Relaxed surfaces of W3S12Te2 (P1)

Miller indices refer to the conventional cell with roughly a = 5.5 Å, b = 5.5 Å, c = 16.1 Å, alpha = 95.3°, beta = 85.7°, gamma = 119.5°. A slab's termination, or an adsorbate's site, needn't be the most stable one. Unless it was free, the lattice is the bulk crystal's, which may come from another functional.

A (001) slab (12 S, 2 Te and 3 W atoms), relaxed in r2SCAN+D4 with the first 4 atoms held:
17
Lattice="5.459 0 0 2.766 4.8234 0 0 0 27.4064" pbc="T T F"
Te 4.248 3.516 13.677
S 3.155 0.439 13.901
S 4.228 0.32 15.626
S 2.853 3.561 15.621
S 5.513 0.555 7.367
S 2.797 2.165 7.369
S 5.536 3.773 7.371
W 3.69 0.557 8.925
W 6.429 2.159 8.923
W 3.709 3.772 8.929
S 5.512 0.56 10.487
S 2.793 2.163 10.485
S 5.541 3.771 10.477
S 1.527 1.099 18.106
S 5.708 2.699 18.154
S 2.651 0.958 19.808
Te 4.261 2.724 20.069

A (001) slab (12 S, 2 Te and 3 W atoms), relaxed in r2SCAN+D4 with the first 4 atoms held:
17
Lattice="5.459 0 0 2.766 4.8234 0 0 0 27.4903" pbc="T T F"
S 6.045 2.18 11.809
S 4.731 3.763 11.8
S 1.655 2.078 13.54
Te 3.32 3.833 13.729
Te 3.328 4.585 7.364
S 2.172 1.529 7.625
S 3.294 1.387 9.325
S 7.339 4.61 9.276
S 5.532 0.552 17.006
S 2.814 2.154 17.009
S 5.56 3.767 17.002
W 3.707 0.546 18.565
W 6.449 2.157 18.564
W 3.733 3.763 18.56
S 5.534 0.549 20.119
S 2.816 2.159 20.12
S 5.556 3.765 20.121
